Relaxed structures: F-43m ZnS(100) on I-42m Cu2ZnGeS4(001)

2 cells of ZnS(100) on 1 of Cu2ZnGeS4(001), with [001] along [100]; the film is strained by −2.0% and −2.0% in the plane and +2.5% along its normal. The learned potential PET-MAD placed the film on the substrate, for up to three pairs of terminations. DFT then relaxed up to 6 Å on each side of the interface, with the rest of the substrate held and the rest of the film rigid, and the same atoms of each slab alone.

The strained slab of F-43m ZnS(100) alone (14 S and 14 Zn atoms), relaxed in r2SCAN+rVV10:
28
Lattice="5.2623 0 0 0 5.2623 0 0 0 30.24" pbc="T T F"
Zn 5.259 2.618 6.595
S 1.484 1.134 6.816
S 3.779 4.104 6.819
Zn 2.633 2.616 8.239
Zn 0.004 5.248 8.24
S 3.96 1.314 9.625
S 1.307 3.922 9.625
Zn 0.002 2.617 11.008
Zn 2.634 5.249 10.987
S 1.316 1.3 12.37
S 3.947 3.932 12.37
Zn 2.631 2.616 13.746
Zn 0 5.247 13.746
S 3.947 1.3 15.122
S 1.316 3.932 15.122
Zn 0 2.616 16.498
Zn 2.631 5.247 16.498
S 1.316 1.3 17.874
S 3.947 3.932 17.874
Zn 2.63 2.617 19.229
Zn 5.261 5.248 19.251
S 3.933 1.313 20.621
S 1.325 3.921 20.622
Zn 5.258 2.618 22.002
Zn 2.629 5.247 22.002
S 1.144 1.132 23.421
S 4.115 4.101 23.426
Zn 2.628 2.618 23.645

The interface (10 Cu, 5 Ge, 34 S and 19 Zn atoms), relaxed in r2SCAN+rVV10:
68
Lattice="5.2623 0 0 0 5.2623 0 0 0 60.48" pbc="T T F"
Cu 2.623 0.004 7.113
S 1.218 1.538 7.371
S 4.032 3.737 7.37
Zn 5.259 0.003 8.703
Ge 2.628 2.635 8.748
S 3.899 1.348 10.101
S 1.359 3.926 10.101
Cu 2.632 0.003 11.405
Cu 0.004 2.632 11.378
S 1.276 1.276 12.698
S 3.986 3.986 12.698
Ge 0 0 14.044
Zn 2.631 2.631 14.044
S 3.986 1.276 15.389
S 1.276 3.986 15.389
Cu 2.631 0 16.689
Cu 0 2.631 16.689
S 1.355 1.355 17.988
S 3.907 3.907 17.988
Zn 0 0 19.334
Ge 2.631 2.631 19.334
S 3.907 1.355 20.679
S 1.355 3.907 20.679
Cu 2.631 0 21.979
Cu 0 2.631 21.979
S 1.276 1.276 23.278
S 3.986 3.986 23.278
Ge 0 0 24.624
Zn 2.631 2.631 24.624
S 3.986 1.276 25.969
S 1.276 3.986 25.969
Cu 2.627 0.003 27.269
Cu 5.261 2.633 27.285
S 1.356 1.349 28.566
S 3.903 3.923 28.568
Ge 2.631 2.639 29.916
Zn 5.254 0.004 29.956
S 3.965 1.459 31.275
S 1.258 3.773 31.273
Cu 2.331 0.226 32.063
S 1.173 1.191 33.746
Zn 2.429 2.013 35.338
Zn 0.355 5.187 35.332
S 3.997 0.978 36.647
S 1.382 3.627 36.655
Zn 0.019 2.338 38.024
Zn 2.682 4.944 38.053
S 1.347 1.013 39.401
S 3.989 3.635 39.421
Zn 2.67 2.322 40.785
Zn 0.038 4.953 40.785
S 3.985 1.007 42.161
S 1.354 3.638 42.161
Zn 0.038 2.322 43.537
Zn 2.67 4.953 43.537
S 1.354 1.007 44.913
S 3.985 3.638 44.913
Zn 2.67 2.322 46.289
Zn 0.038 4.953 46.289
S 1.354 3.638 47.649
S 3.986 1.006 47.675
Zn 0.052 2.34 49.036
Zn 2.651 4.939 49.037
S 1.353 1.009 50.421
S 3.986 3.641 50.422
Zn 4.996 0.001 51.73
Zn 2.974 2.024 51.725
S 3.98 1.009 53.35

The strained slab of F-43m ZnS(100) alone (14 S and 14 Zn atoms), relaxed in r2SCAN+rVV10:
28
Lattice="5.2623 0 0 0 5.2623 0 0 0 33.6" pbc="T T F"
S 1.339 1.017 6.968
Zn 0.341 0.006 8.604
Zn 2.349 2.014 8.605
S 3.975 1.01 9.918
S 1.343 3.642 9.918
Zn 0.01 2.344 11.303
Zn 2.676 4.941 11.303
S 1.342 1.01 12.664
S 3.973 3.641 12.686
Zn 2.658 2.326 14.047
Zn 0.026 4.957 14.047
S 3.973 1.01 15.423
S 1.342 3.642 15.423
Zn 0.026 2.326 16.799
Zn 2.658 4.957 16.799
S 1.342 1.01 18.175
S 3.973 3.642 18.175
Zn 2.658 2.326 19.551
Zn 0.026 4.957 19.551
S 3.973 1.01 20.937
S 1.342 3.642 20.912
Zn 0.04 2.344 22.299
Zn 2.639 4.942 22.299
S 1.341 1.013 23.684
S 3.974 3.645 23.684
Zn 4.984 0.004 24.992
Zn 2.961 2.027 24.987
S 3.968 1.013 26.613
